Relaxed surfaces of Sr3Cu2O6 (I4/mmm)

Miller indices refer to the conventional cell with roughly a = 3.9 Å, c = 20.4 Å. A slab's termination, or an adsorbate's site, needn't be the most stable one. Unless it was free, the lattice is the bulk crystal's, which may come from another functional.

A (001) slab with O added as an adsorbate (Cu4O13Sr6), relaxed in RPBE with the first 12 atoms held:
23
Lattice="0 5.5409 0 -5.5443 0 0 0 0 23.48" pbc="T T F"
O 0 0 6.454
O -2.772 2.77 6.454
Sr -2.772 0 6.88
Sr 0 2.77 6.88
Cu 0 0 8.453
Cu -2.772 2.77 8.453
O -4.158 1.385 8.735
O -1.386 1.385 8.735
O -4.158 4.156 8.735
O -1.386 4.156 8.735
Sr -2.772 0 10.49
Sr 0 2.77 10.49
O -1.412 1.412 12.226
O -4.125 1.414 12.282
Cu -2.768 2.767 12.26
O -4.129 4.125 12.283
O -1.416 4.123 12.284
Cu -0.002 0.002 12.534
Sr 0 2.768 14.095
Sr -2.772 5.538 14.097
O -0.044 0.049 14.466
O -2.429 2.426 15.141
O -3.358 3.355 15.492

A (001) slab with O added as an adsorbate (Cu4O13Sr6, net moment 0.1 μB), relaxed in RPBE with the first 12 atoms held:
23
Lattice="0 5.5409 0 -5.5443 0 0 0 0 23.48" pbc="T T F"
O 0 0 6.454
O -2.772 2.77 6.454
Sr -2.772 0 6.88
Sr 0 2.77 6.88
Cu 0 0 8.453
Cu -2.772 2.77 8.453
O -4.158 1.385 8.735
O -1.386 1.385 8.735
O -4.158 4.156 8.735
O -1.386 4.156 8.735
Sr -2.772 0 10.49
Sr 0 2.77 10.49
O -4.134 1.413 12.237
O -1.411 1.413 12.237
Cu -2.772 2.769 12.273
O -4.132 4.125 12.304
O -1.412 4.125 12.304
Cu 0 0.008 12.526
Sr -2.772 0.02 14.063
Sr 0 2.764 14.11
O 0 0.067 14.458
O -2.772 2.448 14.932
O -2.772 3.549 15.73

A (001) slab with CO added as an adsorbate (CCu4O13Sr6), relaxed in RPBE with the first 12 atoms held:
24
Lattice="0 5.5409 0 -5.5443 0 0 0 0 23.48" pbc="T T F"
O 0 0 6.454
O -2.772 2.77 6.454
Sr -2.772 0 6.88
Sr 0 2.77 6.88
Cu 0 0 8.453
Cu -2.772 2.77 8.453
O -4.158 1.385 8.735
O -1.386 1.385 8.735
O -4.158 4.156 8.735
O -1.386 4.156 8.735
Sr -2.772 0 10.49
Sr 0 2.77 10.49
Cu 0 0 12.268
O -1.379 1.38 12.257
Cu -2.771 2.772 12.274
O -4.164 4.163 12.257
O -1.383 4.158 12.317
O -4.161 1.383 12.359
Sr -2.762 0.013 14.08
Sr -5.533 2.78 14.082
O -2.036 1.908 15.442
O -3.638 3.513 15.442
C -2.39 3.156 15.545
O -1.468 4.076 15.611

A (001) slab with CO added as an adsorbate (CCu4O13Sr6), relaxed in RPBE with the first 12 atoms held:
24
Lattice="0 5.5409 0 -5.5443 0 0 0 0 23.48" pbc="T T F"
O 0 0 6.454
O -2.772 2.77 6.454
Sr -2.772 0 6.88
Sr 0 2.77 6.88
Cu 0 0 8.453
Cu -2.772 2.77 8.453
O -4.158 1.385 8.735
O -1.386 1.385 8.735
O -4.158 4.156 8.735
O -1.386 4.156 8.735
Sr -2.772 0 10.49
Sr 0 2.77 10.49
O -4.124 1.419 12.279
Cu -2.771 2.771 12.293
O -1.424 1.41 12.36
O -4.132 4.116 12.357
O -1.422 4.119 12.425
Cu -0.008 5.53 12.584
Sr -2.843 0.017 13.947
Sr -5.525 2.701 13.95
O -5.359 0.172 14.679
O -2.565 2.66 16.374
C -2.631 2.334 17.506
O -2.698 2.007 18.629

A (001) slab with Cl added as an adsorbate (ClCu4O12Sr6, net moment 0.9 μB), relaxed in RPBE with the first 12 atoms held:
23
Lattice="0 5.5409 0 -5.5443 0 0 0 0 23.48" pbc="T T F"
O 0 0 6.454
O -2.772 2.77 6.454
Sr -2.772 0 6.88
Sr 0 2.77 6.88
Cu 0 0 8.453
Cu -2.772 2.77 8.453
O -4.158 1.385 8.735
O -1.386 1.385 8.735
O -4.158 4.156 8.735
O -1.386 4.156 8.735
Sr -2.772 0 10.49
Sr 0 2.77 10.49
O -4.131 1.406 12.28
O -1.413 1.406 12.28
Cu -2.772 2.764 12.281
O -4.132 4.122 12.265
O -1.413 4.122 12.265
Cu 0 5.529 12.542
Sr 0 2.758 14.078
Sr -2.772 5.518 14.086
O 0 5.514 14.487
O -2.772 2.761 14.861
Cl -2.772 2.986 16.593
